Relaxed structures: Ia-3 Sc2O3(100) on Fm-3m BaS(100)

1 cell of Sc2O3(100) on 5 of BaS(100), with [010] along [01-3]; the film is strained by +2.6% and +2.6% in the plane and −2.3% along its normal. The learned potential PET-MAD placed the film on the substrate, for up to three pairs of terminations. DFT then relaxed up to 6 Å on each side of the interface, with the rest of the substrate held and the rest of the film rigid, and the same atoms of each slab alone.

The interface (30 Ba, 96 O, 30 S and 64 Sc atoms), relaxed in r2SCAN+rVV10:
220
Lattice="4.517 9.034 0 -9.034 4.517 0 0 0 51.2" pbc="T T F"
Ba -2.255 2.259 6.59
S -9.032 4.519 6.596
S -4.515 4.519 6.596
S 0.002 4.519 6.596
Ba -6.772 6.776 6.59
Ba -2.255 6.776 6.59
Ba 2.262 6.776 6.59
S -4.515 9.036 6.596
S 0.002 9.036 6.596
Ba -2.255 11.293 6.59
S -2.257 2.264 9.722
Ba -9.03 4.521 9.73
Ba -4.513 4.521 9.73
Ba 0.004 4.521 9.73
S -6.774 6.781 9.722
S -2.257 6.781 9.722
S 2.26 6.781 9.722
Ba -4.513 9.038 9.73
Ba 0.004 9.038 9.73
S -2.257 11.298 9.722
S 0 0 12.939
Ba -2.259 2.259 12.939
S -4.517 4.517 12.939
S 0 4.517 12.939
Ba -6.775 6.776 12.939
Ba -2.259 6.776 12.939
Ba 2.259 6.776 12.939
S -4.517 9.034 12.939
S 0 9.034 12.939
Ba -2.258 11.293 12.939
Ba 0 0 16.133
S -2.259 2.259 16.133
Ba -4.517 4.517 16.133
Ba 0 4.517 16.133
S -6.775 6.776 16.133
S -2.259 6.776 16.133
S 2.259 6.776 16.133
Ba -4.517 9.034 16.133
Ba 0 9.034 16.133
S -2.258 11.293 16.133
Ba -2.313 2.2 19.229
S -9.004 4.514 19.181
S -4.51 4.496 19.237
S -0.028 8.998 19.232
S -4.548 9.081 19.328
Ba -6.689 6.832 19.366
Ba 2.236 6.787 19.396
Ba -2.263 6.874 19.38
Ba -2.252 11.198 19.411
S -0.018 4.497 19.507
Ba -0.083 0.155 22.081
Ba -4.226 4.311 22.226
S -2.697 1.614 22.302
Ba 0.156 4.768 22.64
S -2.367 6.868 22.579
S -6.698 6.514 22.663
S 2.53 6.869 22.902
S -2.371 11.703 22.883
Ba -4.387 8.899 23.648
O -1.942 4.103 23.745
Ba -0.391 9.066 23.717
Sc -2.151 2.365 24.709
Sc -6.641 4.693 24.677
Sc -2.706 5.529 24.969
Sc 3.65 7.726 25.074
O -4.781 4.551 25.281
O -0.999 0.85 25.38
O -2.104 9.446 25.642
O -0.983 6.263 25.712
O -4.866 10.373 25.662
O 0.802 10.606 25.668
O -6.989 6.281 25.817
O -3.485 12.751 25.92
O -3.658 7.058 26.023
O -2.321 3.886 26.293
O 2.153 7.487 26.292
Sc -3.076 10.784 26.766
Sc 0.467 1.073 26.939
Sc -4.177 3.262 26.906
Sc -1.923 7.858 26.852
Sc -5.337 6.456 26.978
Sc 1.64 9.299 27.04
Sc 2.776 5.73 27.133
Sc -0.752 4.847 27.151
O -0.229 2.87 27.811
O -5.689 8.32 27.844
O -1.489 11.787 27.797
O -0.033 8.41 27.85
O -4.39 4.984 28.178
O 0.996 5.295 28.217
O 3.434 9.311 28.203
O -1.676 6.18 28.299
O -2.633 9.312 28.3
O -4.826 10.958 28.268
O -3.408 1.827 28.375
O -6.984 5.901 28.415
Sc 1.533 3.309 28.99
Sc -0.781 10.099 28.988
Sc -1.535 2.042 29.336
Sc -6.064 4.28 29.324
Sc 0.053 6.926 29.351
Sc -4.415 9.142 29.37
Sc -3.035 5.577 29.719
Sc 3.799 7.876 29.71
O -2.493 3.627 30.355
O -7.899 4.097 30.357
O 1.887 7.083 30.357
O -3.518 7.554 30.356
O 0.147 2.772 30.484
O -6.157 8.409 30.483
O -0.373 8.682 30.485
O -1.122 11.531 30.485
O -4.802 5.14 30.864
O -1.209 6.041 30.865
O 3.054 9.557 30.864
O -4.549 10.657 30.865
Sc 0.383 1.073 31.746
Sc -4.135 3.333 31.746
Sc -0.904 4.145 31.746
Sc 2.642 5.591 31.746
Sc -5.106 7.036 31.746
Sc -1.876 7.851 31.746
Sc 1.355 8.663 31.745
Sc -2.847 11.552 31.746
O 0.796 5.04 32.629
O -6.807 6.141 32.628
O -2.543 9.657 32.628
O 1.049 10.557 32.627
O -2.631 4.165 33.008
O -3.379 7.015 33.007
O 2.406 7.289 33.008
O -3.9 12.926 33.008
O -0.371 2.564 33.135
O -5.778 3.037 33.136
O -0.234 8.145 33.137
O -5.641 8.614 33.136
Sc 1.511 3.332 33.799
Sc -0.747 10.108 33.799
Sc -2.201 2.364 34.149
Sc -6.718 4.624 34.15
Sc 0.707 6.558 34.15
Sc -3.81 8.817 34.149
Sc -3.005 5.591 34.5
Sc 3.771 7.85 34.5
O -1.26 0.778 35.163
O -4.888 4.824 35.163
O -1.124 6.355 35.164
O -4.752 10.402 35.162
O 1.137 4.756 35.291
O -7.148 6.424 35.291
O -2.111 9.547 35.291
O 0.618 10.667 35.29
O -2.29 3.882 35.672
O -3.721 7.298 35.67
O 1.974 7.398 35.671
O -3.467 12.816 35.672
Sc 0.383 1.075 36.553
Sc -4.134 3.332 36.553
Sc -0.589 4.777 36.553
Sc 2.641 5.592 36.553
Sc -5.42 6.404 36.552
Sc -1.876 7.849 36.553
Sc 1.67 9.295 36.553
Sc -3.163 10.921 36.553
O -0.285 2.881 37.435
O -5.727 8.299 37.434
O -0.032 8.4 37.435
O -1.463 11.816 37.436
O -4.369 5.031 37.815
O -1.642 6.15 37.815
O 3.396 9.274 37.814
O -4.889 10.94 37.815
O -3.382 1.838 37.943
O 0.998 5.295 37.943
O -7.009 5.886 37.944
O -2.63 9.34 37.942
Sc 1.525 3.331 38.583
Sc -0.77 10.097 38.607
Sc -1.545 2.004 38.946
Sc -6.121 4.297 38.939
Sc 0.051 6.888 38.941
Sc -4.452 9.146 38.958
Sc -3.05 5.587 39.315
Sc 3.855 7.885 39.286
O 1.928 7.133 39.867
O 0.142 2.753 40.006
O -7.887 4.135 39.963
O -3.531 7.527 39.967
O -2.532 3.621 40.125
O -6.149 8.446 40.071
O -1.148 11.525 40.053
O -0.425 8.624 40.154
O 3.049 9.577 40.43
O -4.856 5.125 40.468
O -1.274 6.023 40.497
O -4.508 10.673 40.454
Sc -0.786 4.028 41.18
Sc -4.315 3.232 41.26
Sc 2.69 5.705 41.258
Sc -5.262 6.985 41.332
Sc -1.928 7.734 41.349
Sc 1.465 8.672 41.263
Sc -2.963 11.754 41.535
Sc 0.359 1.054 41.59
O 0.812 5.044 41.987
O 0.855 10.446 42.065
O -6.915 6.436 42.24
O -2.614 9.724 42.436
O 2.179 7.28 42.548
O -4.042 12.924 42.534
O -3.545 7.091 42.63
O -0.433 2.75 42.657
O -5.675 2.956 42.731
O -5.665 8.831 42.746
O -0.581 8.02 43.032
Sc -0.711 10.127 43.115
Sc 1.309 3.528 43.298
Sc 0.694 6.438 43.477
Sc -3.936 8.72 43.47
O 1.063 4.955 44.641

The strained slab of Ia-3 Sc2O3(100) alone (96 O and 64 Sc atoms), relaxed in r2SCAN+rVV10:
160
Lattice="4.517 9.034 0 -9.034 4.517 0 0 0 34.56" pbc="T T F"
O -2.561 3.969 6.784
Sc -2.21 2.472 7.938
Sc -6.609 4.715 7.961
Sc -2.813 5.391 8.13
Sc 3.717 7.832 8.308
O -0.936 0.904 8.415
O -4.879 4.6 8.681
O -4.859 10.493 8.7
O -1.058 6.176 8.766
O -6.995 6.342 8.798
O -1.989 9.557 8.893
O 0.828 10.681 8.891
O -3.413 12.763 9.013
O -3.622 6.994 9.191
O -2.316 3.878 9.433
O 2.163 7.514 9.373
Sc -1.864 7.873 9.836
Sc -3.06 10.737 9.905
Sc 0.424 1.169 10.088
Sc -5.28 6.449 10.087
Sc -4.187 3.224 10.168
Sc -0.724 4.894 10.245
Sc 2.808 5.694 10.159
Sc 1.553 9.291 10.165
O -0.236 2.894 10.931
O -5.689 8.312 10.955
O -0.04 8.384 10.994
O -1.511 11.806 10.975
O 1.025 5.303 11.307
O 3.442 9.326 11.283
O -4.387 4.999 11.357
O -1.651 6.17 11.42
O -4.877 10.947 11.377
O -7.011 5.908 11.466
O -2.654 9.301 11.46
O -3.428 1.796 11.566
Sc 1.544 3.338 12.109
Sc -0.835 10.072 12.138
Sc -1.552 2.04 12.488
Sc -6.085 4.293 12.468
Sc 0.043 6.917 12.477
Sc -4.425 9.142 12.485
Sc -3.028 5.597 12.845
Sc 3.783 7.861 12.822
O -2.504 3.629 13.486
O -7.91 4.099 13.487
O 1.876 7.085 13.487
O -3.529 7.556 13.487
O 0.137 2.774 13.614
O -6.168 8.411 13.614
O -0.383 8.684 13.615
O -1.132 11.533 13.615
O -4.812 5.142 13.995
O -1.22 6.043 13.995
O 3.043 9.559 13.994
O -4.559 10.66 13.995
Sc 0.372 1.076 14.876
Sc -4.145 3.336 14.876
Sc -0.915 4.148 14.877
Sc 2.631 5.593 14.876
Sc -5.117 7.038 14.877
Sc -1.886 7.853 14.876
Sc 1.345 8.665 14.876
Sc -2.858 11.555 14.876
O 0.785 5.042 15.759
O -6.818 6.144 15.758
O -2.554 9.659 15.758
O 1.038 10.56 15.757
O -2.641 4.167 16.138
O -3.39 7.018 16.137
O 2.395 7.292 16.138
O -3.911 12.928 16.139
O -0.382 2.567 16.266
O -5.788 3.039 16.266
O -0.244 8.147 16.267
O -5.651 8.616 16.266
Sc 1.501 3.334 16.93
Sc -0.757 10.111 16.93
Sc -2.212 2.366 17.279
Sc -6.728 4.626 17.28
Sc 0.697 6.561 17.28
Sc -3.82 8.819 17.28
Sc -3.015 5.593 17.63
Sc 3.761 7.852 17.63
O -1.27 0.781 18.294
O -4.899 4.827 18.294
O -1.134 6.358 18.294
O -4.762 10.405 18.293
O 1.126 4.758 18.422
O -7.159 6.426 18.422
O -2.122 9.55 18.421
O 0.607 10.67 18.421
O -2.301 3.884 18.802
O -3.732 7.301 18.801
O 1.963 7.401 18.802
O -3.478 12.819 18.802
Sc 0.372 1.077 19.683
Sc -4.145 3.335 19.683
Sc -0.6 4.779 19.683
Sc 2.63 5.594 19.683
Sc -5.431 6.407 19.683
Sc -1.886 7.851 19.683
Sc 1.659 9.297 19.684
Sc -3.173 10.923 19.684
O -0.296 2.884 20.565
O -5.737 8.301 20.564
O -0.042 8.402 20.565
O -1.474 11.818 20.566
O -4.38 5.033 20.945
O -1.653 6.152 20.946
O 3.385 9.276 20.944
O -4.9 10.943 20.945
O -3.393 1.841 21.073
O 0.987 5.298 21.073
O -7.02 5.888 21.074
O -2.64 9.342 21.073
Sc 1.514 3.333 21.713
Sc -0.781 10.099 21.737
Sc -1.556 2.007 22.077
Sc -6.132 4.299 22.069
Sc 0.041 6.89 22.072
Sc -4.463 9.148 22.088
Sc -3.061 5.59 22.446
Sc 3.844 7.888 22.416
O 1.917 7.135 22.997
O 0.131 2.755 23.136
O -7.897 4.137 23.093
O -3.541 7.529 23.097
O -6.16 8.449 23.201
O -1.159 11.528 23.183
O -2.543 3.623 23.255
O -0.435 8.626 23.284
O -4.867 5.128 23.599
O -1.284 6.026 23.627
O 3.038 9.579 23.56
O -4.519 10.675 23.584
Sc -0.797 4.03 24.31
Sc -4.326 3.235 24.391
Sc 2.679 5.707 24.389
Sc 1.455 8.675 24.394
Sc -5.273 6.987 24.462
Sc -1.938 7.737 24.479
Sc 0.348 1.056 24.72
Sc -2.974 11.756 24.665
O 0.801 5.046 25.117
O 0.844 10.448 25.195
O -6.926 6.439 25.37
O -2.625 9.726 25.567
O 2.168 7.283 25.679
O -4.053 12.926 25.664
O -0.444 2.752 25.787
O -3.556 7.094 25.761
O -5.685 2.958 25.861
O -5.675 8.834 25.876
O -0.592 8.022 26.162
Sc -0.721 10.13 26.246
Sc 1.298 3.53 26.429
Sc 0.683 6.44 26.607
Sc -3.947 8.723 26.6
O 1.052 4.957 27.771

The interface (30 Ba, 96 O, 30 S and 64 Sc atoms), relaxed in r2SCAN+rVV10:
220
Lattice="4.517 9.034 0 -9.034 4.517 0 0 0 51.84" pbc="T T F"
Ba -2.255 2.259 6.742
S -9.032 4.519 6.748
S -4.515 4.519 6.748
S 0.002 4.519 6.748
Ba -6.772 6.776 6.742
Ba -2.255 6.776 6.742
Ba 2.262 6.776 6.742
S -4.515 9.036 6.748
S 0.002 9.036 6.748
Ba -2.255 11.293 6.742
S -2.257 2.264 9.873
Ba -9.03 4.521 9.882
Ba -4.513 4.521 9.882
Ba 0.004 4.521 9.882
S -6.774 6.781 9.873
S -2.257 6.781 9.873
S 2.26 6.781 9.873
Ba -4.513 9.038 9.882
Ba 0.004 9.038 9.882
S -2.257 11.298 9.873
S 0 0 13.09
Ba -2.259 2.259 13.09
S -4.517 4.517 13.09
S 0 4.517 13.09
Ba -6.775 6.776 13.09
Ba -2.259 6.776 13.09
Ba 2.259 6.776 13.09
S -4.517 9.034 13.09
S 0 9.034 13.09
Ba -2.258 11.293 13.09
Ba 0 0 16.284
S -2.259 2.259 16.284
Ba -4.517 4.517 16.284
Ba 0 4.517 16.284
S -6.775 6.776 16.284
S -2.259 6.776 16.284
S 2.259 6.776 16.284
Ba -4.517 9.034 16.284
Ba 0 9.034 16.284
S -2.258 11.293 16.284
S -4.492 4.521 19.361
Ba -2.33 6.735 19.362
S -4.545 9.051 19.373
S 0.01 4.491 19.454
Ba 2.272 6.783 19.488
S 4.466 8.987 19.52
Ba -2.177 11.462 19.493
Ba -2.277 2.248 19.561
Ba -6.79 6.68 19.626
S -0.028 9.042 19.559
Ba -4.009 9.444 22.297
S -2.299 6.748 22.384
Ba -0.227 4.577 22.463
Ba -0.035 8.835 22.623
S -1.757 11.925 22.813
S -7.351 6.74 22.858
S -2.224 2.168 23.051
S 2.173 6.58 23.066
Ba -4.52 13.25 23.797
Ba -4.661 5.512 23.897
O -5.005 8.252 24.206
O -2.172 9.378 24.3
Sc -6.811 8.062 24.986
Sc -1.121 10.841 25.09
Sc -1.81 2.608 25.427
Sc -3.796 9.2 25.496
O 0.178 3.577 25.884
O 0.788 10.745 26.009
O -4.432 11.351 26.027
O -6.581 6.43 26.122
O -5.857 3.488 26.177
O -3.342 7.367 26.305
O -1.046 1.077 26.465
O -2.431 4.147 26.557
O -5.681 8.94 26.664
O -2.21 9.95 26.822
Sc 0.761 1.833 27.303
Sc -4.21 3.481 27.395
Sc -0.642 4.72 27.4
Sc -5.08 7.114 27.414
Sc -5.842 10.774 27.39
Sc -2.877 11.772 27.371
Sc 1.697 9.592 27.462
Sc -2.03 8.102 27.603
O 1.233 5.464 28.224
O -8.077 4.514 28.294
O -4.433 5.333 28.327
O -0.106 8.843 28.276
O 2.449 7.926 28.547
O -0.354 3.184 28.635
O -1.332 6.384 28.622
O -3.086 2.097 28.682
O -4.332 10.873 28.716
O -6.772 6.858 28.798
O -3.654 7.996 28.792
O -5.72 2.98 28.852
Sc 0.565 7.14 29.349
Sc -6.251 4.915 29.46
Sc 1.361 3.948 29.764
Sc -3.193 6.168 29.8
Sc -0.29 10.392 29.802
Sc -4.781 12.675 29.77
Sc -1.717 2.649 30.169
Sc -3.993 9.435 30.205
O -1.211 0.68 30.804
O -2.245 4.61 30.804
O -5.865 8.653 30.802
O -2.108 10.189 30.803
O -7.61 4.349 30.932
O -4.881 5.459 30.932
O 0.901 5.736 30.931
O 0.159 8.591 30.93
O -3.524 2.193 31.312
O 0.068 3.098 31.311
O -3.269 7.714 31.311
O -4.704 11.129 31.312
Sc 0.372 1.202 32.192
Sc -3.829 4.091 32.193
Sc -0.599 4.905 32.193
Sc 2.631 5.718 32.193
Sc -5.115 7.164 32.193
Sc -1.57 8.608 32.193
Sc 1.66 9.422 32.193
Sc -2.856 11.681 32.193
O -5.527 3.197 33.075
O -6.962 6.611 33.074
O -1.265 6.71 33.075
O 2.327 7.615 33.076
O -1.357 1.219 33.455
O -2.098 4.073 33.456
O -5.352 8.866 33.455
O -2.622 9.977 33.454
O -8.123 4.138 33.584
O 1.046 5.196 33.582
O -4.366 5.671 33.583
O 0.013 9.128 33.583
Sc -6.244 4.905 34.246
Sc 0.531 7.163 34.246
Sc -2.533 5.872 34.596
Sc -7.05 8.129 34.596
Sc 3.594 8.456 34.596
Sc -0.923 10.714 34.596
Sc -1.728 2.648 34.947
Sc -3.986 9.422 34.947
O -3.606 1.878 35.609
O 0.15 3.414 35.61
O -3.469 7.455 35.611
O -4.504 11.386 35.611
O -5.875 3.477 35.738
O -6.616 6.332 35.737
O -0.834 6.607 35.738
O 1.894 7.717 35.739
O -1.011 0.939 36.118
O -2.446 4.353 36.119
O -5.782 8.968 36.119
O -2.191 9.873 36.117
Sc 0.689 1.833 37
Sc -4.145 3.46 37
Sc -0.598 4.906 37
Sc 2.947 6.35 37
Sc -5.116 7.164 37
Sc -1.887 7.978 36.999
Sc 1.661 9.422 37
Sc -2.858 11.68 37
O -8.04 4.452 37.882
O -4.449 5.357 37.883
O 1.248 5.455 37.882
O -0.187 8.87 37.88
O -3.093 2.091 38.262
O -0.364 3.202 38.261
O -3.616 7.995 38.261
O -4.357 10.848 38.262
O -5.729 2.938 38.389
O -1.348 6.396 38.391
O -6.762 6.869 38.389
O 2.409 7.93 38.39
Sc -6.245 4.904 39.029
Sc 0.529 7.164 38.99
Sc 1.311 3.919 39.4
Sc -3.15 6.19 39.401
Sc -0.25 10.408 39.4
Sc -4.823 12.654 39.401
Sc -1.729 2.646 39.719
Sc -3.988 9.422 39.836
O -1.202 0.726 40.352
O -2.255 4.565 40.351
O 0.829 5.71 40.438
O 0.23 8.616 40.439
O -7.645 4.344 40.527
O -4.848 5.464 40.527
O -5.891 8.662 40.612
O -2.083 10.18 40.612
O -3.542 2.219 40.892
O 0.084 3.072 40.892
O -3.319 7.742 40.949
O -4.656 11.102 40.95
Sc 2.383 5.856 41.691
Sc -5.15 7.02 41.709
Sc -1.327 8.469 41.69
Sc -2.824 11.821 41.71
Sc 0.257 1.25 41.79
Sc -3.716 4.041 41.791
Sc -0.525 4.817 41.901
Sc 1.583 9.506 41.899
O -1.266 6.643 42.449
O 2.319 7.68 42.45
O -5.568 3.461 42.505
O -6.923 6.346 42.507
O -1.303 1.095 43.054
O -2.156 4.194 43.055
O 1.087 5.299 43.063
O -0.03 9.024 43.062
O -4.419 5.931 43.374
O -3.55 12.912 43.378
Sc -6.246 4.904 43.585
Sc -2.382 5.947 43.966
Sc 3.438 8.375 43.964
Sc 0.528 7.167 44.07
O -1.066 6.625 45.116
O 2.122 7.701 45.119

The strained slab of Ia-3 Sc2O3(100) alone (96 O and 64 Sc atoms), relaxed in r2SCAN+rVV10:
160
Lattice="4.517 9.034 0 -9.034 4.517 0 0 0 34.56" pbc="T T F"
O -5.573 8.864 6.75
O -2.415 9.978 6.75
Sc -3.994 9.421 7.798
Sc -6.899 8.188 7.894
Sc -1.089 10.653 7.894
Sc -1.735 2.647 8.268
O 0.101 3.661 8.525
O 0.946 10.668 8.526
O -5.838 3.361 8.822
O -6.667 6.447 8.822
O -3.434 7.553 8.81
O -4.554 11.289 8.811
O -1.064 1.215 9.369
O -2.406 4.077 9.37
O -5.797 8.902 9.423
O -2.191 9.939 9.423
Sc -5.051 7.08 9.972
Sc -2.937 11.761 9.972
Sc 0.794 1.791 10.079
Sc -4.263 3.498 10.078
Sc -0.641 4.753 10.162
Sc -2.139 8.112 10.181
Sc 1.69 9.572 10.162
Sc -5.848 10.729 10.182
O 1.191 5.479 10.93
O -0.143 8.845 10.929
O -8.063 4.479 10.982
O -4.44 5.328 10.982
O -1.383 6.405 11.267
O 2.431 7.92 11.267
O -3.128 2.087 11.357
O -0.34 3.203 11.357
O -3.695 7.974 11.434
O -4.291 10.867 11.434
O -5.728 2.975 11.52
O -6.774 6.832 11.52
Sc 0.524 7.163 12.036
Sc -6.251 4.904 12.149
Sc 1.359 3.933 12.47
Sc -3.211 6.174 12.468
Sc -0.309 10.391 12.47
Sc -4.774 12.666 12.47
Sc -1.734 2.645 12.847
Sc -3.992 9.421 12.885
O -1.216 0.679 13.487
O -2.25 4.61 13.488
O -5.87 8.652 13.486
O -2.113 10.189 13.487
O -7.615 4.348 13.615
O -4.887 5.458 13.615
O 0.896 5.735 13.615
O 0.154 8.59 13.614
O -3.529 2.192 13.996
O 0.062 3.097 13.994
O -3.275 7.713 13.995
O -4.709 11.128 13.996
Sc 0.367 1.202 14.876
Sc -3.834 4.09 14.876
Sc -0.605 4.904 14.877
Sc 2.625 5.718 14.877
Sc -5.12 7.163 14.876
Sc -1.575 8.608 14.877
Sc 1.654 9.422 14.877
Sc -2.862 11.681 14.877
O -5.533 3.196 15.759
O -6.968 6.611 15.757
O -1.27 6.71 15.758
O 2.321 7.614 15.76
O -1.363 1.218 16.138
O -2.104 4.072 16.139
O -5.357 8.865 16.139
O -2.628 9.976 16.138
O -8.129 4.137 16.267
O 1.041 5.195 16.266
O -4.371 5.671 16.267
O 0.008 9.127 16.266
Sc -6.25 4.905 16.93
Sc 0.525 7.162 16.93
Sc -2.538 5.871 17.28
Sc -7.056 8.128 17.28
Sc 3.589 8.455 17.28
Sc -0.928 10.713 17.28
Sc -1.733 2.647 17.63
Sc -3.992 9.422 17.63
O -3.611 1.877 18.293
O 0.145 3.413 18.294
O -3.475 7.455 18.294
O -4.509 11.385 18.294
O -5.88 3.477 18.422
O -6.621 6.332 18.421
O -0.84 6.607 18.422
O 1.889 7.717 18.422
O -1.016 0.938 18.802
O -2.451 4.353 18.803
O -5.788 8.968 18.803
O -2.196 9.873 18.801
Sc 0.683 1.832 19.684
Sc -4.15 3.459 19.684
Sc -0.603 4.905 19.684
Sc 2.942 6.349 19.683
Sc -5.121 7.163 19.684
Sc -1.892 7.977 19.683
Sc 1.655 9.422 19.683
Sc -2.863 11.68 19.683
O -8.046 4.451 20.565
O -4.454 5.356 20.567
O 1.243 5.455 20.566
O -0.192 8.869 20.564
O -3.099 2.09 20.946
O -0.369 3.201 20.945
O -3.621 7.994 20.945
O -4.362 10.848 20.946
O -5.735 2.937 21.073
O -1.353 6.395 21.074
O -6.767 6.868 21.073
O 2.404 7.929 21.074
Sc -6.251 4.904 21.713
Sc 0.524 7.164 21.674
Sc 1.306 3.919 22.083
Sc -3.155 6.189 22.085
Sc -0.255 10.407 22.083
Sc -4.828 12.653 22.085
Sc -1.734 2.645 22.402
Sc -3.994 9.421 22.52
O -1.208 0.725 23.036
O -2.26 4.564 23.034
O 0.823 5.709 23.122
O 0.225 8.615 23.123
O -7.651 4.343 23.211
O -4.853 5.463 23.211
O -5.897 8.662 23.296
O -2.088 10.18 23.296
O -3.547 2.218 23.575
O 0.079 3.071 23.576
O -3.324 7.741 23.633
O -4.661 11.101 23.634
Sc 2.377 5.855 24.375
Sc -5.155 7.019 24.393
Sc -1.332 8.468 24.374
Sc -2.83 11.821 24.394
Sc 0.251 1.249 24.474
Sc -3.721 4.041 24.474
Sc -0.531 4.816 24.585
Sc 1.578 9.506 24.583
O -1.271 6.643 25.133
O 2.313 7.679 25.134
O -5.573 3.46 25.188
O -6.928 6.346 25.191
O -1.309 1.094 25.737
O -2.161 4.193 25.739
O 1.081 5.299 25.747
O -0.036 9.023 25.746
O -4.425 5.93 26.058
O -3.556 12.911 26.062
Sc -6.251 4.903 26.269
Sc -2.387 5.947 26.65
Sc 3.433 8.374 26.647
Sc 0.522 7.166 26.754
O -1.071 6.624 27.8
O 2.116 7.7 27.803
